Relaxed point defects in Ga4SnO8 (C2/m)

Each is one defect in a periodic cell, named by the atoms that it adds and removes. Nearby atoms may have rearranged, and its site needn't be the most stable one. Unless it was free, the lattice is the bulk crystal's, which may come from another functional.

One interstitial F atom (FGa20O40Sn5, charge +1), loosely relaxed in r2SCAN:
66
Lattice="-5.3541 0 7.9573 -6.0663 7.7319 -0.0532 -6.0663 -7.7319 -0.0532" pbc="T T T"
Sn -12.007 0.012 -0.005
O -7.285 -3.073 0.487
O -7.241 -6.214 0.563
O -7.272 0.019 0.555
O -7.253 3.116 0.55
O -7.251 6.234 0.555
O -5.262 -1.593 1.724
O -5.213 4.734 1.706
O -5.222 -4.633 1.764
O -11.174 0.016 1.778
O -5.22 1.543 1.8
Ga -8.094 -6.171 2.232
O -9.009 -4.585 2.178
Ga -8.028 -3.058 2.171
Ga -8.067 0.026 2.219
Ga -8.05 3.119 2.206
Ga -8.037 6.197 2.233
O -8.989 -1.529 2.446
O -9.01 4.654 2.405
O -2.978 -0.011 2.461
O -8.991 1.582 2.496
Ga -4.804 3.203 2.705
Ga -4.85 -3.118 2.848
Ga -4.877 -0.083 2.776
Ga -10.916 1.581 2.85
Ga -10.887 -1.527 2.86
O -12.809 -1.531 3.533
O -12.849 1.555 3.533
O -6.687 3.11 3.537
O -6.786 -3.124 3.57
O -6.755 0.037 3.593
F -10.138 -5.88 3.963
O -10.676 -3.082 4.157
O -4.665 -1.595 4.192
O -10.705 0.025 4.229
O -10.722 3.095 4.206
Ga -12.59 -3.051 4.913
Ga -6.569 -1.63 4.88
Ga -12.613 0.021 4.913
Ga -6.696 1.689 4.851
Ga -12.629 3.07 4.929
O -14.51 0 5.299
O -8.444 4.646 5.325
O -8.432 -1.533 5.379
O -5.19 0.623 5.375
O -8.465 1.564 5.428
O -8.436 -4.64 5.464
Ga -9.403 -3.093 5.548
Ga -9.426 6.196 5.5
Ga -9.422 -0.002 5.576
Ga -9.441 3.126 5.568
Ga -9.359 -6.207 5.744
O -12.227 -4.622 5.985
O -12.245 -1.522 6.008
O -12.262 1.544 6.046
O -12.258 4.632 6.004
O -6.208 -0.138 6.191
O -10.205 -3.087 7.21
O -10.179 6.213 7.197
O -10.179 0.013 7.259
O -10.195 3.113 7.25
O -10.091 -6.147 7.43
Sn -11.42 -1.538 7.836
Sn -11.424 4.675 7.832
Sn -11.423 -4.629 7.872
Sn -11.407 1.559 7.881

One interstitial F atom (FGa20O40Sn5, charge +3), loosely relaxed in r2SCAN:
66
Lattice="-5.3541 0 7.9573 -6.0663 7.7319 -0.0532 -6.0663 -7.7319 -0.0532" pbc="T T T"
Sn -6.081 -7.717 -0.033
Sn -5.577 -1.537 0.043
Sn -6.079 4.692 -0.032
O -7.272 -6.127 0.568
O -7.238 -2.918 0.582
O -7.261 3.101 0.579
O -7.298 6.222 0.641
F -7.195 -0.013 0.678
O -5.298 -4.505 1.764
O -11.336 0.049 1.777
O -5.205 1.538 1.761
O -5.262 4.686 1.827
O -5.147 -1.488 1.898
Ga -8.073 -6.121 2.226
Ga -8.057 3.132 2.246
Ga -8.05 6.226 2.332
O -9.044 -4.571 2.4
Ga -8.095 -3.029 2.403
O -9.049 -1.485 2.415
Ga -8.109 0.062 2.416
O -9.065 1.595 2.383
O -9.018 4.672 2.456
O -2.926 0.056 2.574
Ga -10.967 1.637 2.785
Ga -10.957 -1.503 2.86
Ga -4.878 3.115 2.869
Ga -4.822 -3.061 2.998
Ga -4.817 0.076 2.991
O -12.836 1.642 3.545
O -6.747 -3.023 3.644
O -6.746 0.043 3.635
O -6.755 3.089 3.606
O -12.837 -1.501 3.712
O -10.729 3.111 4.217
O -10.75 -3.026 4.275
O -4.649 -1.497 4.324
O -10.775 -0.011 4.28
O -4.641 1.595 4.293
Ga -12.677 0.176 4.806
Ga -12.653 -3.162 4.869
Ga -6.537 1.566 5.034
Ga -12.598 3.142 4.988
Ga -6.527 -1.507 5.056
O -8.43 -4.641 5.338
O -8.451 1.593 5.328
O -8.464 4.678 5.299
O -8.45 -1.513 5.368
O -14.472 0.008 5.398
Ga -9.356 -3.093 5.511
Ga -9.377 0.049 5.502
Ga -9.388 -6.18 5.585
Ga -9.404 3.137 5.563
Ga -9.421 6.214 5.616
O -12.29 -4.603 6.085
O -6.222 0.038 6.146
O -12.265 1.546 6.09
O -12.284 4.67 6.091
O -12.498 -1.809 6.572
O -10.072 -3.141 7.239
O -10.159 0.081 7.211
O -10.158 3.179 7.248
O -10.161 -6.204 7.263
O -10.209 6.218 7.283
O -13.462 -2.299 7.507
Sn -11.347 -4.678 7.846
Sn -11.337 1.661 7.873

One interstitial F atom (FGa20O40Sn5, atomic moments summing to 0.9 μB), loosely relaxed in r2SCAN:
66
Lattice="-5.3541 0 7.9573 -6.0663 7.7319 -0.0532 -6.0663 -7.7319 -0.0532" pbc="T T T"
O -7.277 -6.165 0.596
F -9.489 -3.091 0.628
O -7.127 -3.091 0.625
O -7.279 -0.017 0.595
O -7.274 3.118 0.607
O -7.274 6.165 0.609
O -11.265 -0.003 1.712
O -5.145 -4.654 1.752
O -5.145 -1.526 1.752
O -5.2 1.556 1.765
O -5.203 4.641 1.762
Ga -8.175 -3.09 2.158
Ga -8.052 -6.184 2.274
Ga -8.055 0.005 2.272
Ga -8.082 3.106 2.274
Ga -8.081 6.184 2.276
O -2.953 0.006 2.51
O -9.018 1.549 2.456
O -9.042 4.644 2.483
O -9.02 -4.676 2.606
O -9.022 -1.504 2.606
Ga -10.926 1.551 2.829
Ga -4.91 -3.09 2.865
Ga -10.92 -1.492 2.883
Ga -4.863 0.001 2.882
Ga -4.851 3.041 2.936
O -12.811 -1.562 3.546
O -6.799 -3.09 3.553
O -6.746 0.015 3.609
O -12.81 1.534 3.556
O -6.745 3.112 3.599
O -10.73 -3.092 4.208
O -10.733 0.027 4.242
O -10.741 3.098 4.21
O -4.672 -1.546 4.265
O -4.669 1.521 4.294
Ga -12.64 3.094 4.906
Ga -12.614 -3.094 4.963
Ga -6.569 -1.544 4.96
Ga -12.614 0.006 4.966
Ga -6.553 1.543 5.018
O -14.523 -0.017 5.305
O -8.462 -4.648 5.401
O -8.459 -1.535 5.401
O -8.46 1.567 5.358
O -8.458 4.641 5.381
Ga -9.406 -3.091 5.538
Ga -9.408 -6.199 5.568
Ga -9.407 0.014 5.57
Ga -9.437 3.103 5.551
Ga -9.433 6.18 5.556
O -12.325 4.64 6.016
O -12.269 -4.64 6.066
O -12.267 -1.546 6.065
O -6.264 -0.002 6.125
O -12.33 1.552 6.072
O -10.2 -6.215 7.239
O -10.173 -3.092 7.22
O -10.2 0.031 7.239
O -10.286 3.077 7.189
O -10.285 6.204 7.191
Sn -11.455 4.641 7.82
Sn -11.367 -4.649 7.885
Sn -11.368 -1.534 7.886
Sn -11.451 1.542 7.897
Sn -5.385 0.006 7.951

One interstitial F atom (FGa20O40Sn5, charge +2, atomic moments summing to 0.9 μB), loosely relaxed in r2SCAN:
66
Lattice="-5.3541 0 7.9573 -6.0663 7.7319 -0.0532 -6.0663 -7.7319 -0.0532" pbc="T T T"
Sn -6.077 -7.71 -0.021
Sn -6.074 4.68 -0.029
Sn -5.794 -1.603 0.103
O -7.276 -6.143 0.602
O -7.245 3.074 0.577
O -7.288 6.213 0.638
O -7.153 -3.027 0.659
F -7.192 0.021 0.769
O -5.168 -4.579 1.773
O -11.295 0.027 1.774
O -5.175 1.529 1.767
O -5.245 4.662 1.819
O -5.108 -1.498 1.904
Ga -8.058 3.106 2.23
Ga -8.079 -6.132 2.259
Ga -8.011 -3.063 2.305
Ga -8.059 6.215 2.316
O -9.031 1.562 2.441
O -9.026 -4.58 2.461
O -9.028 -1.536 2.453
Ga -8.118 0.016 2.502
O -9 4.65 2.46
O -2.927 0.043 2.555
Ga -10.936 1.609 2.804
Ga -10.938 -1.529 2.857
Ga -4.86 3.098 2.868
Ga -4.817 -3.086 2.99
Ga -4.805 0.047 2.999
O -12.814 1.623 3.55
O -6.754 3.062 3.591
O -6.726 -3.053 3.655
O -12.833 -1.514 3.663
O -6.721 0.023 3.665
O -10.722 3.088 4.243
O -10.766 -3.033 4.277
O -10.756 -0.026 4.29
O -4.657 1.595 4.293
O -4.618 -1.518 4.355
Ga -12.661 -3.188 4.82
Ga -12.659 0.152 4.811
Ga -12.603 3.131 4.983
Ga -6.5 -1.531 5.065
Ga -6.539 1.554 5.056
O -14.511 0.064 5.271
O -8.452 4.637 5.28
O -8.435 -4.629 5.37
O -8.434 -1.525 5.37
O -8.459 1.547 5.382
Ga -9.372 -3.083 5.525
Ga -9.422 -6.15 5.596
Ga -9.401 0.003 5.581
Ga -9.397 3.108 5.568
Ga -9.351 6.211 5.652
O -12.306 -4.596 6.079
O -12.264 1.535 6.103
O -12.285 4.648 6.108
O -6.225 0.025 6.163
O -12.513 -1.53 6.373
O -13.697 -1.461 7.027
O -10.156 -3.103 7.207
O -10.202 -6.172 7.266
O -10.226 -0.013 7.263
O -10.142 3.163 7.259
O -10.234 6.217 7.277
Sn -11.408 -4.631 7.901
Sn -11.306 1.632 7.88

One interstitial C atom (CGa20O40Sn5, charge +2), loosely relaxed in r2SCAN:
66
Lattice="-5.3541 0 7.9573 -6.0663 7.7319 -0.0532 -6.0663 -7.7319 -0.0532" pbc="T T T"
Sn -6.136 -1.557 -0.054
Sn -12.051 0.04 -0.055
Sn -5.972 1.528 -0.025
O -7.668 -3.032 0.064
O -7.281 -6.191 0.636
O -7.274 0.02 0.59
O -7.147 3.126 0.562
O -7.13 6.157 0.598
Ga -8.766 -3.132 1.586
O -4.811 4.627 1.67
O -5.274 -1.581 1.829
O -11.262 0.055 1.795
O -5.232 1.508 1.825
O -5.908 -4.139 1.914
Ga -8.001 3.063 2.188
Ga -8.001 6.173 2.211
Ga -8.043 -6.234 2.332
Ga -8.036 -0.012 2.275
O -8.983 4.614 2.284
O -9.043 1.567 2.374
O -9.1 -4.773 2.46
C -6.95 -3.479 2.494
O -9.032 -1.514 2.475
O -2.938 -0.06 2.53
Ga -10.889 -1.53 2.894
Ga -4.859 -0.015 2.896
Ga -4.86 3.021 2.968
Ga -4.611 -2.964 3.051
Ga -10.837 1.424 3.052
O -12.774 -1.575 3.505
O -6.734 3.12 3.531
O -12.766 1.554 3.615
O -6.683 -3.139 3.696
O -6.763 -0.03 3.668
O -10.645 3.092 4.139
O -10.705 -3.121 4.226
O -4.633 -1.518 4.33
O -10.674 -0.039 4.292
O -4.655 1.51 4.325
Ga -12.614 -3.066 4.892
Ga -12.604 0.002 4.982
Ga -6.56 1.497 4.962
Ga -6.532 -1.478 5.144
Ga -12.581 3.034 5.091
O -8.47 4.67 5.239
O -8.462 1.501 5.318
O -8.414 -4.634 5.437
O -14.491 0.061 5.369
O -8.418 -1.59 5.475
Ga -9.433 -6.15 5.638
Ga -9.43 -3.112 5.612
Ga -9.336 3.084 5.551
Ga -9.344 6.231 5.61
Ga -9.378 -0.043 5.665
O -12.387 -4.666 5.929
O -12.228 -1.53 6.001
O -12.158 4.637 6.044
O -12.16 1.521 6.096
O -6.186 0.036 6.197
O -10.088 3.076 7.235
O -10.25 -6.06 7.317
O -10.306 -3.146 7.28
O -10.167 -0.058 7.322
O -10.107 6.234 7.28
Sn -11.68 -4.604 7.759
Sn -11.279 4.64 7.88

One interstitial C atom (CGa20O40Sn5, charge +4), loosely relaxed in r2SCAN:
66
Lattice="-5.3541 0 7.9573 -6.0663 7.7319 -0.0532 -6.0663 -7.7319 -0.0532" pbc="T T T"
Sn -5.962 -4.717 -0.025
Sn -5.962 -1.465 -0.025
Sn -6.116 1.65 -0.022
Sn -6.117 7.63 -0.022
C -4.84 4.64 0.069
O -7.11 -3.091 0.536
O -7.243 -6.212 0.592
O -7.242 0.029 0.592
O -7.508 3.068 0.594
O -7.508 6.213 0.595
O -5.018 4.64 1.311
O -11.294 -0.049 1.713
O -5.122 -4.648 1.795
O -5.125 -1.53 1.797
O -5.23 1.602 1.769
Ga -7.974 -3.092 2.195
O -8.981 4.642 2.194
Ga -8.017 -6.175 2.272
Ga -8.013 -0.005 2.273
O -8.982 -4.616 2.397
O -8.978 -1.565 2.398
Ga -8.043 3.04 2.396
Ga -8.045 6.246 2.396
O -2.937 0.043 2.635
O -9.001 1.509 2.581
Ga -4.83 -3.089 2.903
Ga -10.828 -1.444 2.875
Ga -4.841 0.012 2.906
Ga -10.905 1.542 2.85
Ga -4.765 2.996 2.932
O -6.734 -3.092 3.607
O -12.735 -1.568 3.566
O -12.784 1.558 3.596
O -6.67 3.12 3.622
O -6.716 -0.004 3.653
O -10.673 -3.091 3.98
O -10.657 0.04 4.231
O -4.606 -1.616 4.319
O -4.591 1.51 4.287
O -10.67 3.165 4.264
Ga -12.539 -3.09 4.926
Ga -12.606 3.11 4.903
Ga -6.543 -1.562 4.955
Ga -12.523 0.014 5.006
Ga -6.456 1.536 5.065
Ga -9.488 -3.093 5.383
O -8.337 4.642 5.362
O -8.463 -4.643 5.48
O -8.466 -1.542 5.477
O -14.422 -0.063 5.481
O -8.358 1.611 5.536
Ga -9.377 -6.252 5.628
Ga -9.381 0.067 5.629
Ga -9.354 3.143 5.565
Ga -9.355 6.14 5.564
O -11.966 -4.583 6.023
O -11.962 -1.599 6.021
O -6.088 -0.089 6.122
O -12.15 1.636 6.068
O -12.464 4.64 6.137
O -10.166 -6.318 7.303
O -9.758 -3.091 7.333
O -10.165 0.135 7.305
O -10.117 3.484 7.364
O -10.118 5.795 7.363
Sn -7.686 -3.091 7.723

One interstitial C atom (CGa20O40Sn5), loosely relaxed in r2SCAN:
66
Lattice="-5.3541 0 7.9573 -6.0663 7.7319 -0.0532 -6.0663 -7.7319 -0.0532" pbc="T T T"
Sn -12.069 -0.002 -0.087
Sn -6.049 -4.619 -0.04
Sn -6.062 4.613 -0.038
O -7.236 -6.182 0.603
O -7.239 -3.032 0.594
C -7.765 0.013 0.59
O -7.255 3.037 0.603
O -7.24 6.186 0.608
O -11.223 0.002 1.741
O -5.18 -4.62 1.782
O -5.248 -1.502 1.804
O -5.241 1.512 1.807
O -5.188 4.626 1.783
Ga -8.046 -6.184 2.264
Ga -8.036 -3.088 2.27
Ga -8.042 3.096 2.281
Ga -8.045 6.191 2.271
O -9.015 -4.64 2.435
O -9.019 4.65 2.443
Ga -8.109 0.003 2.498
O -2.951 0.003 2.477
O -9.034 -1.594 2.621
O -9.035 1.599 2.634
Ga -4.857 -3.081 2.907
Ga -10.927 -1.561 2.853
Ga -4.839 0.004 2.941
Ga -10.93 1.564 2.853
Ga -4.858 3.087 2.9
O -6.738 -3.099 3.628
O -12.803 -1.546 3.563
O -12.803 1.551 3.553
O -6.739 3.103 3.633
O -6.73 0.004 3.723
O -10.714 -3.114 4.245
O -10.699 0 4.239
O -10.714 3.122 4.248
O -4.634 -1.552 4.287
O -4.634 1.555 4.288
Ga -12.596 0.004 4.935
Ga -12.593 -3.096 4.957
Ga -12.595 3.099 4.953
Ga -6.512 -1.551 5.054
Ga -6.513 1.555 5.054
O -14.521 0 5.201
O -8.428 -4.649 5.378
O -8.412 -1.561 5.393
O -8.411 1.566 5.405
O -8.427 4.649 5.389
Ga -9.352 0.002 5.536
Ga -9.39 -6.192 5.585
Ga -9.385 -3.101 5.561
Ga -9.391 3.103 5.571
Ga -9.391 6.193 5.588
O -12.238 1.539 6.047
O -12.259 -4.623 6.092
O -12.23 -1.534 6.055
O -12.272 4.625 6.091
O -6.166 0.001 6.162
O -10.185 -6.16 7.25
O -10.197 6.151 7.246
O -10.151 -3.093 7.254
O -9.996 -0.002 7.253
O -10.17 3.084 7.257
O -14.042 -0.038 7.799
Sn -11.291 -1.51 7.861
Sn -11.319 1.498 7.868

One interstitial C atom (CGa20O40Sn5, charge -2), loosely relaxed in r2SCAN:
66
Lattice="-5.3541 0 7.9573 -6.0663 7.7319 -0.0532 -6.0663 -7.7319 -0.0532" pbc="T T T"
Sn -12.053 -0.015 -0.103
Sn -6.049 -1.505 -0.038
C -7.523 -0.087 0.501
O -7.223 -6.191 0.579
O -7.304 -3.162 0.571
O -7.324 3.16 0.604
O -7.249 6.201 0.612
O -5.114 -1.559 1.741
O -11.237 0.013 1.739
O -5.126 -4.595 1.757
O -5.226 1.503 1.799
O -5.169 4.615 1.77
Ga -8.061 -6.183 2.218
Ga -8.063 -3.093 2.255
Ga -8.032 -0.005 2.331
Ga -8.074 3.084 2.279
Ga -8.066 6.196 2.286
O -9.033 -4.652 2.44
O -2.951 0.014 2.458
O -8.991 4.646 2.527
O -9.03 -1.578 2.587
O -9.03 1.562 2.585
Ga -10.913 -1.559 2.831
Ga -10.913 1.587 2.822
Ga -4.867 3.05 2.873
Ga -4.839 -3.024 2.961
Ga -4.856 -0.049 2.952
O -12.783 -1.55 3.519
O -12.799 1.566 3.485
O -6.78 -3.152 3.601
O -6.753 3.113 3.62
O -6.785 0.057 3.714
O -10.726 -3.092 4.24
O -4.733 -1.535 4.218
O -10.711 -0.007 4.239
O -10.711 3.132 4.237
O -4.648 1.553 4.289
Ga -12.611 -3.133 4.909
Ga -12.591 0.053 4.853
Ga -12.626 3.127 4.922
Ga -6.447 -1.523 5.045
Ga -6.541 1.544 5.04
O -14.498 -0.025 5.161
O -8.473 -4.648 5.372
O -8.406 -1.535 5.386
O -8.452 1.621 5.418
Ga -9.389 -3.072 5.548
Ga -9.386 -6.246 5.554
Ga -9.362 0.032 5.561
Ga -9.445 3.173 5.615
O -8.399 4.67 5.563
O -12.439 -1.556 6.039
O -12.273 1.584 5.97
O -12.225 -4.647 6.064
O -12.319 4.636 6.088
O -6.221 0.02 6.186
Ga -14.534 -1.415 6.446
O -10.174 -6.175 7.231
O -10.226 -3.051 7.207
O -10.144 0.004 7.201
O -10.265 3.049 7.276
O -10.2 6.143 7.254
O -14.074 -0.244 7.799
Sn -11.378 -4.633 7.9
Sn -11.531 1.49 7.898
Sn -11.422 4.636 7.902

One interstitial C atom (CGa20O40Sn5, charge -1, atomic moments summing to 0.8 μB), loosely relaxed in r2SCAN:
66
Lattice="-5.3541 0 7.9573 -6.0663 7.7319 -0.0532 -6.0663 -7.7319 -0.0532" pbc="T T T"
Sn -12.052 -0.007 -0.097
C -7.592 -0.111 0.523
O -7.222 -6.186 0.587
O -7.302 -3.127 0.566
O -7.289 3.096 0.6
O -7.234 6.192 0.615
O -5.211 -1.534 1.742
O -11.235 0.017 1.745
O -5.151 -4.587 1.763
O -5.256 1.482 1.778
O -5.174 4.618 1.773
Ga -8.061 -6.183 2.227
Ga -8.059 -3.092 2.263
Ga -8.075 3.101 2.27
Ga -8.062 6.201 2.287
O -9.04 -4.652 2.424
Ga -8.051 0.031 2.385
O -2.959 0.014 2.453
O -9.011 4.656 2.473
O -9.02 -1.564 2.582
O -9.043 1.589 2.594
Ga -10.91 -1.556 2.834
Ga -10.926 1.595 2.823
Ga -4.873 3.053 2.864
Ga -4.858 -3.024 2.951
Ga -4.856 -0.055 2.962
O -12.786 -1.544 3.532
O -12.805 1.563 3.512
O -6.784 -3.151 3.612
O -6.75 3.113 3.609
O -6.775 0.061 3.721
O -10.723 -3.082 4.241
O -4.724 -1.544 4.208
O -10.712 -0.008 4.25
O -10.725 3.121 4.241
O -4.65 1.562 4.265
Ga -12.587 0.053 4.848
Ga -12.601 -3.138 4.898
Ga -12.62 3.121 4.938
Ga -6.438 -1.533 5.044
Ga -6.537 1.545 5.047
O -14.491 0.005 5.201
O -8.462 -4.649 5.368
O -8.397 -1.534 5.395
O -8.444 1.61 5.419
Ga -9.407 -6.223 5.548
Ga -9.373 -3.074 5.54
Ga -9.35 0.026 5.549
O -8.396 4.664 5.51
Ga -9.432 3.166 5.589
O -12.278 1.562 6.017
O -12.222 -4.643 6.061
O -12.479 -1.551 6.061
O -12.31 4.631 6.098
O -6.198 0.016 6.182
Ga -14.569 -1.439 6.378
O -10.161 -6.173 7.24
O -10.213 -3.06 7.2
O -10.15 0.001 7.202
O -10.218 3.07 7.266
O -10.168 6.145 7.275
Sn -11.384 -4.632 7.899
Sn -11.387 -1.532 7.875
O -14.073 -0.303 7.868
Sn -11.441 1.514 7.87
Sn -11.411 4.627 7.902

One interstitial C atom (CGa20O40Sn5, charge +1, atomic moments summing to 0.8 μB), loosely relaxed in r2SCAN:
66
Lattice="-5.3541 0 7.9573 -6.0663 7.7319 -0.0532 -6.0663 -7.7319 -0.0532" pbc="T T T"
Sn -12.087 -0.004 -0.084
Sn -6.047 -4.646 -0.041
Sn -6.055 4.646 -0.041
O -7.245 -6.189 0.608
O -7.237 -3.047 0.582
C -7.798 0.03 0.556
O -7.248 3.054 0.587
O -7.25 6.191 0.613
O -11.22 0.002 1.741
O -5.194 -4.623 1.787
O -5.266 -1.498 1.789
O -5.263 1.507 1.791
O -5.199 4.627 1.787
Ga -8.044 -6.185 2.275
Ga -8.02 -3.106 2.267
Ga -8.024 3.113 2.273
Ga -8.042 6.191 2.282
O -9.019 -4.642 2.434
O -9.022 4.65 2.44
O -2.951 0.002 2.492
O -9.022 -1.592 2.563
Ga -8.136 0.001 2.567
O -9.023 1.595 2.569
Ga -10.93 -1.562 2.85
Ga -4.858 -3.086 2.911
Ga -4.834 0.003 2.932
Ga -10.931 1.565 2.851
Ga -4.859 3.09 2.906
O -6.739 -3.093 3.633
O -12.799 -1.54 3.583
O -12.799 1.543 3.574
O -6.74 3.098 3.637
O -6.725 0.003 3.705
O -10.71 -3.107 4.242
O -10.683 -0.001 4.242
O -10.708 3.11 4.243
O -4.638 -1.548 4.27
O -4.639 1.549 4.272
Ga -12.587 0.002 4.933
Ga -12.586 -3.092 4.964
Ga -12.586 3.094 4.959
Ga -6.516 -1.554 5.058
Ga -6.517 1.557 5.058
O -14.503 -0.001 5.246
O -8.416 -4.663 5.364
O -8.425 -1.547 5.405
O -8.425 1.551 5.41
O -8.417 4.661 5.374
Ga -9.365 -3.113 5.539
Ga -9.395 -6.195 5.57
Ga -9.38 0.002 5.579
Ga -9.372 3.113 5.552
Ga -9.396 6.194 5.572
O -12.257 -4.624 6.091
O -12.217 -1.526 6.092
O -12.221 1.531 6.082
O -12.265 4.625 6.09
O -6.172 0.001 6.154
O -10.187 -6.177 7.241
O -10.111 -3.145 7.244
O -10.193 6.171 7.239
O -10.105 -0.001 7.293
O -10.131 3.133 7.25
O -14.094 -0.019 7.829
Sn -11.253 -1.606 7.863
Sn -11.282 1.591 7.869

One interstitial C atom (CGa20O40Sn5, charge +3, atomic moments summing to 0.8 μB), loosely relaxed in r2SCAN:
66
Lattice="-5.3541 0 7.9573 -6.0663 7.7319 -0.0532 -6.0663 -7.7319 -0.0532" pbc="T T T"
Sn -6.009 -4.68 -0.05
Sn -6.006 -1.502 -0.049
Sn -6.088 1.628 -0.008
Sn -6.094 7.652 -0.009
C -4.784 4.64 0.07
O -7.203 -3.09 0.547
O -7.248 -6.208 0.601
O -7.245 0.027 0.598
O -7.371 6.197 0.646
O -7.364 3.085 0.65
O -4.959 4.641 1.313
O -11.239 -0.025 1.714
O -5.137 -4.641 1.777
O -5.137 -1.538 1.78
O -5.169 1.576 1.769
Ga -7.993 -3.092 2.219
Ga -8.021 -6.177 2.278
Ga -8.014 -0.003 2.276
O -8.987 -4.623 2.433
O -8.983 -1.557 2.431
Ga -8.031 3.052 2.39
O -8.972 4.642 2.379
Ga -8.029 6.232 2.388
O -2.925 0.03 2.627
O -8.992 1.52 2.57
Ga -10.897 1.557 2.842
Ga -4.821 -3.09 2.887
Ga -10.835 -1.436 2.888
Ga -4.826 -0.006 2.9
Ga -4.773 2.989 2.943
O -6.724 -3.092 3.594
O -12.721 -1.559 3.558
O -6.714 -0.002 3.649
O -12.783 1.554 3.596
O -6.656 3.11 3.613
O -10.683 -3.09 3.997
O -10.664 0.044 4.239
O -4.606 -1.593 4.307
O -4.597 1.507 4.295
O -10.669 3.141 4.252
Ga -12.552 -3.09 4.927
Ga -6.53 -1.565 4.949
Ga -12.587 3.115 4.898
Ga -12.54 0.03 5.006
Ga -6.475 1.519 5.06
O -8.353 4.643 5.347
O -8.456 -4.633 5.449
Ga -9.501 -3.093 5.413
O -8.463 -1.549 5.443
O -14.447 -0.044 5.467
O -8.382 1.594 5.521
Ga -9.384 -6.23 5.626
Ga -9.387 0.049 5.628
Ga -9.356 3.14 5.555
Ga -9.358 6.145 5.555
O -12.093 -4.621 6.02
O -12.09 -1.561 6.02
O -6.098 -0.095 6.136
O -12.158 1.642 6.083
O -12.342 4.641 6.08
O -10.091 -3.092 7.223
O -10.184 -6.287 7.293
O -10.18 0.103 7.297
O -10.059 3.482 7.372
O -10.063 5.798 7.37
Sn -13.654 4.637 7.629
